Relaxed structures: Ama2 Sr2GeSe4(010) on Cmcm Ta3N5(001)

1 cell of Sr2GeSe4(010) on 4 of Ta3N5(001), with [001] along [100]; the film is strained by +4.2% and −0.5% in the plane and −1.2% along its normal. The learned potential PET-MAD placed the film on the substrate, for up to three pairs of terminations. DFT then relaxed up to 6 Å on each side of the interface, with the rest of the substrate held and the rest of the film rigid, and the same atoms of each slab alone.

The strained slab of Ama2 Sr2GeSe4(010) alone (8 Ge, 32 Se and 16 Sr atoms), relaxed in r2SCAN+rVV10:
56
Lattice="-7.7481 0 0 0 -10.2404 0 0 0 33.6" pbc="T T F"
Sr -3.61 -1.356 7.003
Se -4.541 -8.752 7.07
Se -1.719 -3.738 7.13
Sr -7.308 -8.757 8.505
Se -6.331 -5.691 8.605
Se -6.148 -1.936 8.593
Ge -7.716 -3.769 8.706
Ge -3.443 -8.771 9.178
Se -2.027 -0.421 9.294
Se -2.004 -6.95 9.368
Sr -3.675 -4.379 9.614
Se -5.197 -8.818 10.833
Se -0.948 -3.635 10.869
Sr -7.287 -6.276 11.619
Sr -6.982 -1.213 11.57
Se -0.838 -8.937 12.336
Se -5.254 -3.815 12.302
Sr -3.65 -8.935 13.56
Se -2.189 -5.752 13.86
Se -2.19 -1.883 13.863
Ge -3.549 -3.818 13.959
Ge -7.421 -8.938 14.416
Se -6.064 -7.003 14.515
Se -6.064 -0.633 14.514
Sr -7.529 -3.813 14.818
Se -4.711 -3.818 16.039
Se -1.373 -8.939 16.077
Sr -3.21 -6.377 16.798
Sr -3.214 -1.257 16.799
Se -1.379 -3.815 17.52
Se -4.712 -8.937 17.555
Sr -7.524 -8.935 18.779
Se -6.064 -5.752 19.079
Se -6.064 -1.883 19.082
Ge -7.423 -3.818 19.178
Ge -3.547 -8.938 19.635
Se -2.191 -7.003 19.734
Se -2.19 -0.633 19.733
Sr -3.655 -3.813 20.037
Se -5.247 -8.939 21.296
Se -0.837 -3.818 21.258
Sr -6.963 -6.338 22.017
Sr -7.299 -1.147 21.973
Se -0.944 -8.74 22.729
Se -5.202 -3.69 22.761
Sr -3.681 -9.51 23.958
Se -2.014 -1.832 24.218
Se -2.042 -5.535 24.286
Ge -3.453 -3.646 24.412
Ge -7.709 -8.887 24.894
Se -6.136 -7.067 24.998
Se -6.332 -0.571 24.977
Sr -7.317 -3.632 25.067
Se -1.712 -8.864 26.455
Se -4.556 -3.645 26.518
Sr -3.597 -6.487 26.576
